Relaxed surfaces of Ta3Re2 (I4/mmm)

Miller indices refer to the conventional cell with roughly a = 3.2 Å, c = 16.1 Å. A slab's termination, or an adsorbate's site, needn't be the most stable one. Unless it was free, the lattice is the bulk crystal's, which may come from another functional.

A (110) slab (12 Re and 18 Ta atoms), relaxed in PBEsol:
30
Lattice="4.4949 0 0 -2.2474 8.0537 0 0 0 26.1372" pbc="T T F"
Ta 0 0 7.48
Ta 0.001 3.092 7.474
Ta 2.247 4.962 7.474
Re 2.248 1.609 7.582
Re 0 6.445 7.582
Ta 2.247 0 9.695
Re 0 1.6 9.702
Ta 2.247 3.164 9.68
Ta 0 4.89 9.68
Re 2.248 6.453 9.702
Re 2.247 1.597 11.95
Ta 0 3.156 11.948
Ta 2.247 4.897 11.948
Re 0 6.457 11.95
Ta 0 0 11.953
Ta 2.247 0 14.184
Re 0 1.597 14.187
Ta 2.248 3.156 14.189
Ta 0 4.897 14.189
Re 2.248 6.457 14.187
Ta 0 0 16.442
Re 2.247 1.6 16.436
Re 0 6.453 16.436
Ta 0 3.164 16.457
Ta 2.247 4.89 16.457
Re 0 1.609 18.555
Re 2.247 6.445 18.555
Ta 2.247 0 18.657
Ta 2.248 3.092 18.664
Ta -0.001 4.962 18.664

A (105) slab (12 Re and 18 Ta atoms), relaxed in PBEsol:
30
Lattice="3.1784 0 0 -1.5892 11.3137 0 0 0 26.3113" pbc="T T F"
Ta 0 2.227 7.467
Ta 1.589 9.105 7.539
Re 1.589 0.062 7.641
Ta 1.589 4.671 7.556
Re 0 6.88 7.663
Ta 0 0.035 9.731
Ta 1.589 2.403 9.788
Re 0 4.599 9.756
Ta 1.589 6.864 9.762
Re 0 9.124 9.773
Re 0 2.372 12.031
Ta 1.589 4.62 12.028
Re 0 6.87 12.022
Ta 1.589 9.095 11.986
Ta 1.589 0.15 12.076
Ta 1.589 6.852 14.235
Re 0 0.132 14.29
Ta 1.589 2.382 14.283
Re 0 4.63 14.281
Ta 0 9.221 14.325
Ta 1.589 0.138 16.549
Ta 1.589 4.598 16.523
Re 1.589 9.191 16.539
Re 0 2.402 16.555
Ta 0 6.966 16.581
Re 0 0.121 18.648
Re 1.589 6.939 18.67
Ta 1.59 2.33 18.755
Ta 0 4.774 18.844
Ta 0 9.21 18.772

A (001) slab (4 Re and 6 Ta atoms), relaxed in PBEsol:
10
Lattice="3.1784 0 0 0 3.1784 0 0 0 29.2561" pbc="T T F"
Ta 0 0 7.545
Re 1.589 1.589 8.994
Ta 0 0 10.6
Re 1.589 1.589 12.202
Ta 0 0 13.755
Ta 1.589 1.589 15.501
Re 0 0 17.054
Ta 1.589 1.589 18.656
Re 0 0 20.262
Ta 1.589 1.589 21.711

A (107) slab (12 Re and 18 Ta atoms), relaxed in PBEsol:
30
Lattice="3.1784 0 0 -1.5892 13.7336 0 0 0 25.5966" pbc="T T F"
Ta -0.001 7.766 7.595
Re 1.589 9.802 7.961
Ta 0 12.017 8.185
Re 0 0.507 8.634
Ta 1.59 2.641 8.783
Ta 0 5.027 9.277
Re 1.589 7.221 9.659
Ta 0 9.461 10.061
Re 1.589 11.689 10.405
Ta 1.589 0.151 10.701
Ta 0 2.477 11.126
Re 1.589 4.662 11.464
Ta 0 6.876 11.889
Re 1.589 9.087 12.277
Ta 0 11.291 12.578
Ta 1.589 13.61 13.019
Re 1.589 2.081 13.319
Ta 0 4.292 13.708
Re 1.589 6.506 14.132
Ta 0 8.69 14.471
Ta 1.589 11.017 14.896
Re 0 13.213 15.192
Ta 0 1.707 15.535
Re 1.589 3.947 15.937
Ta 0 6.141 16.319
Ta 1.589 8.527 16.813
Re 0 10.661 16.962
Ta 1.59 12.885 17.412
Re 1.589 1.366 17.636
Ta 0.001 3.402 18.001

A (112) slab (12 Re and 18 Ta atoms), relaxed in PBEsol:
30
Lattice="4.4949 0 0 0 8.3614 0 0 0 27.4177" pbc="T T F"
Ta 0 4.298 7.599
Re 2.247 5.659 8.044
Ta 0 7.188 8.375
Re 2.247 0.337 8.848
Ta 0 1.8 9.121
Ta 2.247 3.488 9.495
Re 0 5.007 10.05
Ta 2.247 6.548 10.479
Re 0 8.096 10.912
Ta 2.247 1.239 11.298
Ta 0 2.906 11.763
Re 2.247 4.403 12.189
Ta 0 5.946 12.646
Re 2.247 7.491 13.07
Ta 0 0.623 13.485
Ta 2.247 2.302 13.932
Re 0 3.795 14.348
Ta 2.247 5.34 14.772
Re 0 6.883 15.228
Ta 2.247 0.018 15.654
Ta 0 1.686 16.12
Re 2.247 3.19 16.505
Ta 0 4.738 16.939
Re 2.247 6.279 17.368
Ta 0 7.798 17.922
Ta 2.247 1.124 18.297
Re 0 2.587 18.569
Ta 2.247 4.098 19.042
Re 0 5.627 19.374
Ta 2.247 6.988 19.819
